Relaxed structures from a DFT study of Ruddlesden-Popper Sr3Ti2O7; (001) film at +0.5% biaxial strain

They can include metastable forms, forms that only their symmetry keeps from distorting, and reference structures, such as a clean host or a free molecule. Many lattices were held, and may come from another functional. Learned potentials proposed many of the starting structures, and made any amorphous part.

A crystal, started in the Ruddlesden–Popper n = 2 structure (Sr3Ti2O7), relaxed in PBEsol while clamped as a (001) film:
{"group": "I4/mmm", "cell": {"a": 3.906, "c": 20.156}, "sites": [["O", "2a", 0, 0, 0], ["O", "4e", 0, 0, 0.1941], ["O", "8g", 0, 0.5, 0.0963], ["Sr", "2b", 0, 0, 0.5], ["Sr", "4e", 0, 0, 0.316], ["Ti", "4e", 0, 0, 0.0978]]}

A crystal, started in the Ruddlesden–Popper n = 2 structure (Sr3Ti2O7), relaxed in LDA while clamped as a (001) film:
{"group": "I4/mmm", "cell": {"a": 3.869, "c": 19.967}, "sites": [["O", "2a", 0, 0, 0], ["O", "4e", 0, 0, 0.1944], ["O", "8g", 0, 0.5, 0.0962], ["Sr", "2b", 0, 0, 0.5], ["Sr", "4e", 0, 0, 0.316], ["Ti", "4e", 0, 0, 0.0978]]}
